Relaxed structures: R-3c AlF3(10-14) on Fm-3m K2PtCl6(110)

2 cells of AlF3(10-14) on 1 of K2PtCl6(110), with [20-2-1] along [1-10]; the film is strained by +0.8% and −1.4% in the plane and −0.4% along its normal. The learned potential PET-MAD placed the film on the substrate, for up to three pairs of terminations. DFT then relaxed up to 6 Å on each side of the interface, with the rest of the substrate held and the rest of the film rigid, and the same atoms of each slab alone.

The interface (32 Al, 36 Cl, 96 F, 12 K and 6 Pt atoms), relaxed in r2SCAN+rVV10:
182
Lattice="6.8319 0 0 0 9.6618 0 0 0 56" pbc="T T F"
Cl 1.736 4.824 7.44
Cl 5.087 4.83 7.429
Pt 3.416 4.833 9.044
Cl 3.419 2.498 9.062
Cl 3.412 7.169 9.052
K 6.831 2.625 9.21
K 0 7.041 9.211
Cl 1.792 4.832 10.731
Cl 5.046 4.836 10.725
Cl 1.632 0.001 10.764
Cl 5.198 9.658 10.768
Pt 0 0.001 12.436
Cl 6.831 2.329 12.46
K 3.414 2.425 12.464
K 3.415 7.236 12.463
Cl 0.002 7.335 12.463
Cl 1.645 0 14.089
Cl 5.187 0 14.089
Cl 1.771 4.831 14.214
Cl 5.061 4.831 14.214
K 0 2.415 15.859
Cl 3.416 2.504 15.859
Pt 3.416 4.831 15.859
K 0 7.246 15.859
Cl 3.416 7.158 15.859
Cl 1.771 4.831 17.505
Cl 5.061 4.831 17.505
Cl 1.645 0 17.63
Cl 5.187 0 17.63
Pt 0 0 19.275
Cl 0 2.327 19.275
K 3.416 2.415 19.275
K 3.416 7.246 19.275
Cl 0 7.335 19.275
Cl 1.645 0 20.921
Cl 5.187 0 20.921
Cl 1.771 4.831 21.046
Cl 5.061 4.831 21.046
K 0.044 2.437 22.72
Cl 3.421 2.49 22.667
Pt 3.417 4.815 22.694
Cl 3.411 7.146 22.715
K 0.009 7.241 22.661
Cl 1.776 4.784 24.348
Cl 5.066 4.801 24.337
Cl 5.337 0.083 24.36
Cl 1.764 0.04 24.657
Cl 6.782 7.315 25.898
Cl 6.798 2.299 26.138
K 3.337 7.089 26.06
Pt 6.812 9.63 26.12
K 3.522 2.584 26.181
Cl 5.011 9.559 27.619
F 1.872 6.025 28.04
Cl 1.444 9.295 27.956
F 4.823 6.308 28.07
F 2.046 2.513 28.224
F 4.707 2.776 28.601
Al 1.73 1.479 29.517
F 6.81 1.776 29.52
Al 5.065 1.455 29.592
F 6.807 6.554 29.603
F 3.392 0.822 29.67
Al 5.086 6.063 29.694
Al 1.716 6.157 29.693
F 3.385 5.571 29.934
F 2.096 7.649 30.544
F 5.561 4.643 30.605
F 5.511 9.628 30.581
F 2.087 2.788 30.692
F 1.396 0.359 30.982
F 4.83 7.256 30.972
F 1.312 5.133 31.082
F 4.824 2.311 31.167
Al 5.229 3.743 32.142
Al 1.814 3.752 32.14
F 0.111 8.108 32.06
Al 1.812 8.647 32.056
Al 5.243 8.653 32.059
F 3.525 9.127 32.086
F 0.105 3.226 32.179
F 3.524 4.287 32.156
F 5.652 0.404 33.096
F 2.261 2.332 33.129
F 5.656 5.222 33.092
F 2.219 7.178 33.075
F 4.965 7.623 33.54
F 4.936 2.82 33.646
F 1.53 4.764 33.599
F 1.533 9.607 33.56
F 3.669 0.849 34.596
Al 1.959 1.369 34.594
Al 5.377 1.367 34.593
F 0.25 1.889 34.588
F 3.669 5.68 34.596
Al 1.959 6.199 34.594
Al 5.377 6.198 34.593
F 0.25 6.72 34.588
F 2.381 2.813 35.586
F 5.804 4.749 35.586
F 2.381 7.644 35.586
F 5.804 9.58 35.586
F 1.674 0.399 36.084
F 5.098 2.341 36.083
F 1.674 5.229 36.084
F 5.098 7.171 36.083
F 0.394 3.265 37.081
Al 2.101 3.782 37.079
Al 5.516 3.784 37.079
F 3.807 4.305 37.074
F 0.394 8.095 37.081
Al 2.101 8.613 37.079
Al 5.516 8.615 37.079
F 3.807 9.136 37.074
F 5.938 0.397 38.072
F 2.529 2.334 38.072
F 5.938 5.228 38.072
F 2.529 7.165 38.072
F 5.231 2.814 38.57
F 1.823 4.756 38.568
F 5.231 7.645 38.57
F 1.823 9.587 38.568
F 3.95 0.849 39.567
Al 2.24 1.369 39.565
Al 5.658 1.367 39.564
F 0.531 1.889 39.559
F 3.95 5.68 39.567
Al 2.24 6.199 39.565
Al 5.658 6.198 39.564
F 0.531 6.72 39.559
F 2.663 2.813 40.557
F 6.085 4.749 40.557
F 2.663 7.644 40.557
F 6.085 9.58 40.557
F 1.955 0.399 41.055
F 5.379 2.341 41.054
F 1.955 5.229 41.055
F 5.379 7.171 41.054
Al 2.383 3.782 42.05
F 4.088 4.305 42.044
Al 2.383 8.613 42.05
F 4.088 9.136 42.044
F 0.675 3.265 42.052
Al 5.797 3.784 42.05
F 0.675 8.095 42.052
Al 5.797 8.615 42.05
F 6.22 0.427 43.017
F 2.81 2.327 43.046
F 6.22 5.258 43.017
F 2.81 7.158 43.046
F 5.51 2.841 43.567
F 2.105 4.73 43.565
F 5.51 7.671 43.567
F 2.105 9.561 43.565
F 4.253 0.833 44.52
Al 2.537 1.346 44.544
Al 5.953 1.387 44.531
F 0.839 1.891 44.514
F 4.253 5.664 44.52
Al 2.537 6.177 44.544
Al 5.953 6.218 44.531
F 0.839 6.722 44.514
F 3.022 2.746 45.542
F 6.427 4.777 45.472
F 3.022 7.577 45.542
F 6.427 9.608 45.472
F 2.258 0.429 46.096
F 5.68 2.295 46.084
F 2.258 5.26 46.096
F 5.68 7.125 46.084
F 0.985 3.197 46.818
F 0.985 8.028 46.818
Al 6.136 3.816 46.931
F 4.405 4.266 46.867
Al 6.136 8.647 46.931
F 4.405 9.097 46.867
Al 2.681 3.761 46.971
Al 2.681 8.592 46.971
F 6.425 4.583 48.357
F 6.425 9.414 48.357
F 2.804 3.327 48.552
F 2.804 8.158 48.552

The strained slab of R-3c AlF3(10-14) alone (32 Al and 96 F atoms), relaxed in r2SCAN+rVV10:
128
Lattice="6.8319 0 0 0 9.6618 0 0 0 33.6" pbc="T T F"
F 1.373 0.612 6.718
F 4.795 6.916 6.692
F 4.767 2.315 6.813
F 1.34 5.243 6.822
Al 1.635 1.333 8.172
Al 5.042 1.452 8.188
Al 1.622 6.113 8.191
Al 5.05 6.233 8.164
F 6.771 6.737 8.245
F 3.358 0.84 8.253
F 6.768 1.911 8.274
F 3.348 5.655 8.268
F 2.074 2.848 9.038
F 5.493 4.725 9.036
F 2.071 7.65 9.028
F 5.486 9.569 9.018
F 1.337 0.348 9.612
F 4.745 7.227 9.599
F 4.737 2.373 9.661
F 1.316 5.19 9.662
F 0.088 3.25 10.618
Al 1.804 3.757 10.6
Al 5.221 3.809 10.598
F 3.503 4.313 10.614
F 0.09 8.086 10.596
Al 1.807 8.586 10.58
Al 5.224 8.641 10.575
F 3.507 9.137 10.604
F 5.646 0.425 11.555
F 2.24 2.305 11.554
F 5.658 5.259 11.557
F 2.238 7.138 11.554
F 4.954 2.839 12.105
F 1.534 4.727 12.109
F 4.95 7.658 12.08
F 1.538 9.569 12.087
F 3.67 0.85 13.076
Al 1.96 1.369 13.074
Al 5.378 1.367 13.074
F 0.251 1.89 13.069
F 3.67 5.681 13.076
Al 1.96 6.2 13.074
Al 5.378 6.198 13.074
F 0.251 6.721 13.069
F 2.383 2.813 14.067
F 5.805 4.75 14.067
F 2.383 7.644 14.067
F 5.805 9.581 14.067
F 1.675 0.399 14.565
F 5.099 2.341 14.563
F 1.675 5.23 14.565
F 5.099 7.172 14.563
F 0.395 3.265 15.562
Al 2.103 3.783 15.559
Al 5.517 3.784 15.56
F 3.808 4.306 15.554
F 0.395 8.096 15.562
Al 2.103 8.614 15.559
Al 5.517 8.615 15.56
F 3.808 9.136 15.554
F 5.939 0.398 16.552
F 2.53 2.334 16.552
F 5.939 5.229 16.552
F 2.53 7.165 16.552
F 1.824 4.757 17.049
F 1.824 9.588 17.049
F 5.232 2.814 17.05
F 5.232 7.645 17.05
F 3.952 0.85 18.047
Al 2.242 1.369 18.045
Al 5.659 1.367 18.045
F 0.533 1.89 18.04
F 3.952 5.681 18.047
Al 2.242 6.2 18.045
Al 5.659 6.198 18.045
F 0.533 6.721 18.04
F 2.664 2.813 19.038
F 6.087 4.75 19.038
F 2.664 7.644 19.038
F 6.087 9.581 19.038
F 1.957 0.399 19.536
F 5.381 2.341 19.535
F 1.957 5.23 19.536
F 5.381 7.172 19.535
F 0.676 3.265 20.533
Al 2.384 3.783 20.53
Al 5.798 3.784 20.531
F 4.09 4.306 20.525
F 0.676 8.096 20.533
Al 2.384 8.614 20.53
Al 5.798 8.615 20.531
F 4.09 9.136 20.525
F 6.221 0.427 21.497
F 2.811 2.328 21.526
F 6.221 5.258 21.497
F 2.811 7.159 21.526
F 5.512 2.841 22.048
F 2.107 4.73 22.046
F 5.512 7.672 22.048
F 2.107 9.561 22.046
F 4.255 0.833 23.001
Al 2.538 1.347 23.024
Al 5.954 1.387 23.012
F 0.84 1.891 22.994
F 4.255 5.664 23.001
Al 2.538 6.178 23.024
Al 5.954 6.218 23.012
F 0.84 6.722 22.994
F 3.023 2.746 24.023
F 6.429 4.777 23.953
F 3.023 7.577 24.023
F 6.429 9.608 23.953
F 2.259 0.43 24.577
F 5.682 2.295 24.565
F 2.259 5.261 24.577
F 5.682 7.126 24.565
F 0.986 3.198 25.299
F 4.406 4.267 25.348
F 0.986 8.029 25.299
F 4.406 9.098 25.348
Al 6.137 3.817 25.412
Al 6.137 8.647 25.412
Al 2.683 3.761 25.451
Al 2.683 8.592 25.451
F 6.427 4.583 26.838
F 6.427 9.414 26.838
F 2.805 3.328 27.033
F 2.805 8.159 27.033

The interface (32 Al, 36 Cl, 96 F, 12 K and 6 Pt atoms), relaxed in r2SCAN+rVV10:
182
Lattice="6.8319 0 0 0 9.6618 0 0 0 56" pbc="T T F"
Cl 1.736 4.824 7.477
Cl 5.087 4.83 7.467
Cl 3.419 2.498 9.1
Pt 3.416 4.833 9.081
Cl 3.412 7.169 9.09
K 6.831 2.625 9.247
K 0 7.041 9.249
Cl 1.632 0.001 10.801
Cl 1.792 4.832 10.769
Cl 5.046 4.836 10.762
Cl 5.198 9.658 10.806
Pt 0 0.001 12.473
Cl 6.831 2.329 12.498
K 3.414 2.425 12.501
K 3.415 7.236 12.501
Cl 0.002 7.335 12.5
Cl 1.645 0 14.126
Cl 5.187 0 14.126
Cl 1.771 4.831 14.251
Cl 5.061 4.831 14.251
K 0 2.415 15.896
Cl 3.416 2.504 15.896
Pt 3.416 4.831 15.896
K 0 7.246 15.896
Cl 3.416 7.158 15.896
Cl 1.771 4.831 17.542
Cl 5.061 4.831 17.542
Cl 1.645 0 17.667
Cl 5.187 0 17.667
Pt 0 0 19.312
Cl 0 2.327 19.312
K 3.416 2.415 19.312
K 3.416 7.246 19.312
Cl 0 7.335 19.312
Cl 1.645 0 20.958
Cl 5.187 0 20.958
Cl 1.771 4.831 21.083
Cl 5.061 4.831 21.083
K 6.821 2.413 22.733
Cl 3.442 2.464 22.661
Pt 3.418 4.79 22.734
K 6.827 7.229 22.698
Cl 3.396 7.115 22.805
Cl 1.777 4.701 24.384
Cl 5.068 4.756 24.378
Cl 1.6 0.102 24.455
Cl 5.178 9.645 24.561
Cl 0.15 7.318 25.866
K 3.49 2.433 26.062
Pt 0.034 9.622 26.127
Cl 6.794 2.284 26.176
K 3.404 6.727 26.425
Cl 1.818 9.629 27.7
Cl 5.177 0.015 27.84
F 2.081 3.384 28.021
F 4.863 3.629 28.139
F 5.359 6.737 28.182
F 1.583 6.587 28.481
F 3.522 7.671 29.476
Al 5.281 7.772 29.505
Al 1.86 3.107 29.648
F 0.105 3.407 29.562
Al 1.773 7.842 29.583
Al 5.195 3.016 29.65
F 0.099 8.359 29.656
F 3.505 2.386 29.787
F 5.665 1.572 30.564
F 2.246 4.528 30.586
F 2.172 9.315 30.589
F 5.608 6.442 30.659
F 1.476 2.014 31.021
F 4.929 4.073 31.03
F 4.954 8.885 30.971
F 1.572 6.899 31.109
F 0.222 0.09 32.115
Al 1.929 0.6 32.078
Al 5.346 0.587 32.06
F 3.639 1.113 32.09
F 0.239 4.924 32.072
Al 1.944 5.466 32.108
Al 5.363 5.464 32.108
F 3.652 5.969 32.137
F 5.753 2.047 33.074
F 2.356 3.997 33.077
F 5.797 6.879 33.112
F 2.356 8.823 33.086
F 1.656 1.601 33.558
F 5.079 4.456 33.567
F 1.645 6.408 33.604
F 5.059 9.273 33.55
F 3.787 2.509 34.584
Al 2.077 3.028 34.582
Al 5.495 3.026 34.581
F 0.368 3.549 34.576
F 3.787 7.339 34.584
Al 2.077 7.859 34.582
Al 5.495 7.857 34.581
F 0.368 8.38 34.576
F 5.922 1.578 35.575
F 2.5 4.472 35.575
F 5.922 6.409 35.575
F 2.5 9.303 35.575
F 1.792 2.058 36.073
F 5.216 4 36.071
F 1.792 6.889 36.073
F 5.216 8.831 36.071
F 0.512 0.093 37.07
Al 2.219 0.611 37.067
Al 5.634 0.612 37.067
F 3.925 1.133 37.062
F 0.512 4.924 37.07
Al 2.219 5.442 37.067
Al 5.634 5.443 37.067
F 3.925 5.964 37.062
F 6.056 2.057 38.06
F 2.647 3.993 38.06
F 6.056 6.887 38.06
F 2.647 8.824 38.06
F 1.941 1.585 38.557
F 5.349 4.473 38.558
F 1.941 6.416 38.557
F 5.349 9.304 38.558
F 0.65 3.549 39.547
F 0.65 8.38 39.547
F 4.069 2.509 39.555
Al 2.358 3.028 39.553
Al 5.776 3.026 39.552
F 4.069 7.339 39.555
Al 2.358 7.859 39.553
Al 5.776 7.857 39.552
F 6.203 1.578 40.546
F 2.781 4.472 40.545
F 6.203 6.409 40.546
F 2.781 9.303 40.545
F 2.073 2.058 41.044
F 5.497 4 41.042
F 2.073 6.889 41.044
F 5.497 8.831 41.042
F 0.793 0.093 42.041
Al 2.501 0.611 42.038
Al 5.915 0.612 42.038
F 4.206 1.133 42.033
F 0.793 4.924 42.041
Al 2.501 5.442 42.038
Al 5.915 5.443 42.038
F 4.206 5.964 42.033
F 6.345 2.072 43.023
F 2.938 3.982 43.018
F 6.345 6.903 43.023
F 2.938 8.812 43.018
F 2.227 1.555 43.559
F 5.644 4.499 43.558
F 2.227 6.386 43.559
F 5.644 9.329 43.558
F 4.375 2.489 44.499
Al 2.66 3.011 44.523
Al 6.075 3.043 44.527
F 0.958 3.557 44.498
F 4.375 7.319 44.499
Al 2.66 7.842 44.523
Al 6.075 7.874 44.527
F 0.958 8.388 44.498
F 6.563 1.637 45.517
F 3.148 4.423 45.504
F 6.563 6.468 45.517
F 3.148 9.254 45.504
F 2.388 2.108 46.08
F 5.794 3.949 46.084
F 2.388 6.939 46.08
F 5.794 8.78 46.084
F 1.116 0.091 46.8
F 4.53 1.153 46.81
F 1.116 4.922 46.8
F 4.53 5.984 46.81
Al 2.826 0.599 46.933
Al 6.237 0.623 46.941
Al 2.826 5.43 46.933
Al 6.237 5.453 46.941
F 3.006 0.064 48.475
F 6.412 1.092 48.507
F 3.006 4.895 48.475
F 6.412 5.923 48.507

The strained slab of R-3c AlF3(10-14) alone (32 Al and 96 F atoms), relaxed in r2SCAN+rVV10:
128
Lattice="6.8319 0 0 0 9.6618 0 0 0 33.6" pbc="T T F"
F 4.953 8.544 6.704
F 1.479 2.166 6.807
F 4.895 3.917 6.812
F 1.451 6.884 6.874
Al 1.75 2.976 8.213
Al 5.167 3.1 8.213
Al 1.75 7.773 8.227
Al 5.187 7.881 8.186
F 3.476 2.5 8.281
F 0.06 3.574 8.293
F 3.478 7.326 8.296
F 0.071 8.401 8.279
F 5.617 1.57 9.051
F 2.198 4.5 9.068
F 5.624 6.377 9.062
F 2.194 9.319 9.06
F 4.873 8.883 9.616
F 1.452 2.018 9.668
F 4.86 4.038 9.678
F 1.446 6.85 9.7
F 0.213 0.085 10.633
Al 1.93 0.584 10.614
Al 5.345 0.632 10.604
F 3.63 1.137 10.628
F 0.21 4.905 10.65
Al 1.928 5.412 10.632
Al 5.345 5.465 10.627
F 3.627 5.966 10.651
F 5.768 2.075 11.588
F 2.365 3.962 11.59
F 5.78 6.914 11.588
F 2.359 8.799 11.588
F 1.658 1.56 12.124
F 5.07 4.49 12.133
F 1.657 6.38 12.145
F 5.075 9.313 12.112
F 3.793 2.505 13.107
Al 2.083 3.025 13.105
Al 5.5 3.023 13.105
F 0.374 3.546 13.1
F 3.793 7.336 13.107
Al 2.083 7.856 13.105
Al 5.5 7.854 13.105
F 0.374 8.377 13.1
F 5.928 1.575 14.098
F 2.505 4.469 14.098
F 5.928 6.406 14.098
F 2.505 9.3 14.098
F 1.798 2.055 14.596
F 5.222 3.997 14.594
F 1.798 6.886 14.596
F 5.222 8.828 14.594
F 0.518 0.09 15.593
Al 2.225 0.608 15.59
Al 5.639 0.609 15.591
F 3.931 1.13 15.585
F 0.518 4.921 15.593
Al 2.225 5.438 15.59
Al 5.639 5.44 15.591
F 3.931 5.961 15.585
F 6.062 2.053 16.583
F 2.652 3.99 16.583
F 6.062 6.884 16.583
F 2.652 8.821 16.583
F 1.946 1.582 17.08
F 5.354 4.47 17.081
F 1.946 6.412 17.08
F 5.354 9.301 17.081
F 4.074 2.505 18.078
Al 2.364 3.025 18.076
Al 5.782 3.023 18.076
F 0.655 3.546 18.071
F 4.074 7.336 18.078
Al 2.364 7.856 18.076
Al 5.782 7.854 18.076
F 0.655 8.377 18.071
F 6.209 1.575 19.069
F 2.787 4.469 19.069
F 6.209 6.406 19.069
F 2.787 9.3 19.069
F 2.079 2.055 19.567
F 5.503 3.997 19.565
F 2.079 6.886 19.567
F 5.503 8.828 19.565
F 0.799 0.09 20.564
Al 2.507 0.608 20.561
Al 5.921 0.609 20.562
F 4.212 1.13 20.556
F 0.799 4.921 20.564
Al 2.507 5.438 20.561
Al 5.921 5.44 20.562
F 4.212 5.961 20.556
F 6.351 2.068 21.546
F 2.943 3.978 21.541
F 6.351 6.899 21.546
F 2.943 8.809 21.541
F 2.233 1.552 22.082
F 5.649 4.495 22.081
F 2.233 6.383 22.082
F 5.649 9.326 22.081
F 4.38 2.486 23.022
Al 2.666 3.008 23.046
F 0.964 3.554 23.021
F 4.38 7.316 23.022
Al 2.666 7.839 23.046
F 0.964 8.384 23.021
Al 6.08 3.04 23.05
Al 6.08 7.871 23.05
F 6.569 1.634 24.04
F 3.154 4.42 24.027
F 6.569 6.465 24.04
F 3.154 9.251 24.027
F 2.394 2.105 24.603
F 5.8 3.946 24.607
F 2.394 6.936 24.603
F 5.8 8.777 24.607
F 1.122 0.088 25.324
F 4.536 1.15 25.333
F 1.122 4.919 25.324
F 4.536 5.981 25.333
Al 2.832 0.596 25.457
Al 6.243 0.619 25.465
Al 2.832 5.427 25.457
Al 6.243 5.45 25.465
F 3.011 0.061 26.998
F 6.418 1.089 27.03
F 3.011 4.891 26.998
F 6.418 5.92 27.03

The interface (32 Al, 36 Cl, 96 F, 12 K and 6 Pt atoms), relaxed in r2SCAN+rVV10:
182
Lattice="6.8319 0 0 0 9.6618 0 0 0 56" pbc="T T F"
Cl 1.736 4.824 7.487
Cl 5.087 4.83 7.477
Cl 3.419 2.498 9.11
Pt 3.416 4.833 9.091
Cl 3.412 7.169 9.1
K 6.831 2.625 9.257
K 0 7.041 9.259
Cl 1.632 0.001 10.812
Cl 1.792 4.832 10.779
Cl 5.046 4.836 10.772
Cl 5.198 9.658 10.816
Pt 0 0.001 12.483
Cl 6.831 2.329 12.508
K 3.414 2.425 12.512
K 3.415 7.236 12.511
Cl 0.002 7.335 12.511
Cl 1.645 0 14.136
Cl 5.187 0 14.136
Cl 1.771 4.831 14.262
Cl 5.061 4.831 14.262
K 0 2.415 15.907
Cl 3.416 2.504 15.907
Pt 3.416 4.831 15.907
K 0 7.246 15.907
Cl 3.416 7.158 15.907
Cl 1.771 4.831 17.552
Cl 5.061 4.831 17.552
Cl 1.645 0 17.678
Cl 5.187 0 17.678
Pt 0 0 19.323
Cl 0 2.327 19.323
K 3.416 2.415 19.323
K 3.416 7.246 19.323
Cl 0 7.335 19.323
Cl 1.645 0 20.968
Cl 5.187 0 20.968
Cl 1.771 4.831 21.094
Cl 5.061 4.831 21.094
K 6.718 2.446 22.54
Cl 3.491 7.201 22.633
K 6.758 7.165 22.62
Cl 3.394 2.552 22.792
Pt 3.422 4.877 22.755
Cl 5.071 4.887 24.412
Cl 1.793 5.018 24.41
Cl 1.691 8.73 24.618
Cl 5.389 9.593 24.688
Cl 0.928 2.114 25.352
Pt 0.319 0.039 26.172
K 3.689 7.063 26.482
K 3.236 3.242 26.968
Cl 6.685 7.539 26.963
Cl 5.713 1.401 27.571
Cl 2.232 9.6 27.565
F 2.196 5.407 28.1
F 5.032 5.095 28.201
F 1.5 2.344 28.877
F 4.72 8.742 28.969
F 0.251 5.233 29.641
F 0.221 0.162 29.746
Al 5.283 0.521 29.697
Al 1.867 0.896 29.712
F 3.642 1.289 29.685
Al 1.996 5.532 29.77
Al 5.354 5.666 29.756
F 3.653 6.212 29.903
F 5.758 2.114 30.618
F 2.348 9.017 30.64
F 2.394 4.104 30.688
F 5.821 7.073 30.705
F 5.093 4.507 31.05
F 1.617 6.651 31.09
F 1.657 1.678 31.315
F 5.059 9.487 31.343
Al 5.528 3.094 32.117
F 0.388 3.676 32.133
Al 2.1 8.054 32.148
F 3.805 2.643 32.192
Al 2.094 3.142 32.218
F 3.796 7.49 32.189
Al 5.506 8.019 32.228
F 0.387 8.537 32.227
F 5.955 1.702 33.169
F 2.517 4.611 33.165
F 5.937 6.548 33.171
F 2.535 9.463 33.175
F 5.263 4.152 33.605
F 1.829 7.012 33.632
F 1.814 2.227 33.732
F 5.229 8.936 33.743
F 0.545 0.231 34.675
Al 2.252 0.748 34.672
Al 5.667 0.75 34.672
F 3.958 1.271 34.667
F 0.545 5.061 34.675
Al 2.252 5.579 34.672
Al 5.667 5.581 34.672
F 3.958 6.102 34.667
F 6.089 2.194 35.665
F 2.68 4.131 35.665
F 6.089 7.025 35.665
F 2.68 8.962 35.665
F 1.974 1.722 36.162
F 5.381 4.611 36.163
F 1.974 6.553 36.162
F 5.381 9.442 36.163
F 4.101 2.646 37.16
Al 2.391 3.165 37.158
Al 5.809 3.164 37.157
F 0.682 3.687 37.152
F 4.101 7.477 37.16
Al 2.391 7.996 37.158
Al 5.809 7.995 37.157
F 0.682 8.517 37.152
F 6.236 1.716 38.151
F 2.814 4.609 38.15
F 6.236 6.546 38.151
F 2.814 9.44 38.15
F 2.106 2.195 38.648
F 5.53 4.138 38.647
F 2.106 7.026 38.648
F 5.53 8.969 38.647
F 0.826 0.231 39.646
Al 2.534 0.748 39.643
Al 5.948 0.75 39.643
F 4.239 1.271 39.638
F 0.826 5.061 39.646
Al 2.534 5.579 39.643
Al 5.948 5.581 39.643
F 4.239 6.102 39.638
F 6.371 2.194 40.636
F 2.961 4.131 40.636
F 6.371 7.025 40.636
F 2.961 8.962 40.636
F 2.255 1.722 41.133
F 5.663 4.611 41.134
F 2.255 6.553 41.133
F 5.663 9.442 41.134
F 4.383 2.646 42.131
Al 2.673 3.165 42.129
Al 6.09 3.164 42.128
F 0.964 3.687 42.123
F 4.383 7.477 42.131
Al 2.673 7.996 42.129
Al 6.09 7.995 42.128
F 0.964 8.517 42.123
F 6.521 1.699 43.11
F 3.102 4.632 43.108
F 6.521 6.53 43.11
F 3.102 9.463 43.108
F 2.395 2.224 43.647
F 5.816 4.104 43.648
F 2.395 7.054 43.647
F 5.816 8.935 43.648
F 1.131 0.219 44.594
Al 6.245 0.723 44.617
Al 2.83 0.776 44.616
F 4.547 1.284 44.594
F 1.131 5.05 44.594
Al 2.83 5.607 44.616
Al 6.245 5.554 44.617
F 4.547 6.114 44.594
F 6.73 2.142 45.581
F 3.312 4.184 45.574
F 6.73 6.973 45.581
F 3.312 9.015 45.574
F 2.561 1.697 46.171
F 5.979 4.633 46.174
F 2.561 6.528 46.171
F 5.979 9.464 46.174
F 4.697 2.63 46.939
F 1.281 3.701 46.942
F 4.697 7.461 46.939
F 1.281 8.532 46.942
Al 6.42 3.111 47.034
Al 3.003 3.22 47.028
Al 6.42 7.942 47.034
Al 3.003 8.051 47.028
F 6.669 2.374 48.489
F 3.261 3.976 48.473
F 6.669 7.205 48.489
F 3.261 8.806 48.473

The strained slab of R-3c AlF3(10-14) alone (32 Al and 96 F atoms), relaxed in r2SCAN+rVV10:
128
Lattice="6.8319 0 0 0 9.6618 0 0 0 33.6" pbc="T T F"
F 1.681 1.516 6.779
F 5.1 4.795 6.782
F 1.643 6.514 6.876
F 5.057 9.465 6.87
Al 5.342 0.659 8.247
Al 1.934 0.781 8.227
Al 5.354 5.533 8.228
F 0.236 0.199 8.324
F 3.657 1.278 8.306
F 0.244 5.035 8.313
Al 1.928 5.655 8.251
F 3.656 6.11 8.332
F 5.786 2.2 9.081
F 2.374 4.112 9.08
F 5.79 7.048 9.095
F 2.374 8.927 9.091
F 1.626 1.765 9.665
F 5.047 4.555 9.669
F 1.621 6.583 9.719
F 5.037 9.392 9.715
Al 5.521 3.132 10.635
Al 2.103 3.184 10.636
F 3.804 2.633 10.657
F 0.387 3.69 10.655
F 3.807 7.458 10.681
Al 2.107 8.015 10.657
Al 5.524 7.963 10.66
F 0.392 8.522 10.679
F 5.945 1.686 11.615
F 2.529 4.63 11.615
F 5.958 6.51 11.616
F 2.535 9.468 11.615
F 1.828 2.202 12.143
F 5.251 4.114 12.143
F 1.831 7.043 12.165
F 5.247 8.932 12.171
F 0.553 0.225 13.137
Al 2.261 0.742 13.135
Al 5.675 0.744 13.135
F 3.966 1.265 13.129
F 0.553 5.056 13.137
Al 2.261 5.573 13.135
Al 5.675 5.575 13.135
F 3.966 6.096 13.129
F 6.098 2.188 14.127
F 2.688 4.125 14.128
F 6.098 7.019 14.127
F 2.688 8.956 14.128
F 1.982 1.716 14.624
F 5.39 4.605 14.626
F 1.982 6.547 14.624
F 5.39 9.436 14.626
F 4.11 2.64 15.623
Al 2.4 3.16 15.62
Al 5.817 3.158 15.62
F 0.691 3.681 15.615
F 4.11 7.471 15.623
Al 2.4 7.99 15.62
Al 5.817 7.989 15.62
F 0.691 8.511 15.615
F 6.245 1.71 16.613
F 2.823 4.604 16.613
F 6.245 6.54 16.613
F 2.823 9.434 16.613
F 2.115 2.189 17.111
F 5.539 4.132 17.11
F 2.115 7.02 17.111
F 5.539 8.963 17.11
F 0.835 0.225 18.108
Al 2.542 0.742 18.105
Al 5.957 0.744 18.106
F 4.248 1.265 18.1
F 0.835 5.056 18.108
Al 2.542 5.573 18.105
Al 5.957 5.575 18.106
F 4.248 6.096 18.1
F 6.379 2.188 19.099
F 2.97 4.125 19.099
F 6.379 7.019 19.099
F 2.97 8.956 19.099
F 2.264 1.716 19.595
F 5.672 4.605 19.597
F 2.264 6.547 19.595
F 5.672 9.436 19.597
F 4.391 2.64 20.594
Al 2.681 3.16 20.591
Al 6.099 3.158 20.591
F 0.973 3.681 20.586
F 4.391 7.471 20.594
Al 2.681 7.99 20.591
Al 6.099 7.989 20.591
F 0.973 8.511 20.586
F 6.53 1.694 21.573
F 3.111 4.626 21.57
F 6.53 6.524 21.573
F 3.111 9.457 21.57
F 2.403 2.218 22.109
F 5.825 4.098 22.11
F 2.403 7.048 22.109
F 5.825 8.929 22.11
F 1.14 0.213 23.056
Al 6.254 0.717 23.08
Al 2.839 0.77 23.078
F 4.555 1.278 23.057
F 1.14 5.044 23.056
Al 6.254 5.548 23.08
Al 2.839 5.601 23.078
F 4.555 6.109 23.057
F 6.738 2.136 24.044
F 3.321 4.178 24.036
F 6.738 6.967 24.044
F 3.321 9.009 24.036
F 2.57 1.691 24.633
F 5.987 4.627 24.637
F 2.57 6.522 24.633
F 5.987 9.458 24.637
F 4.706 2.624 25.402
F 1.289 3.696 25.405
F 4.706 7.455 25.402
F 1.289 8.527 25.405
Al 6.429 3.105 25.496
Al 3.012 3.215 25.491
Al 6.429 7.936 25.496
Al 3.012 8.046 25.491
F 3.269 3.97 26.936
F 3.269 8.8 26.936
F 6.678 2.368 26.952
F 6.678 7.199 26.952
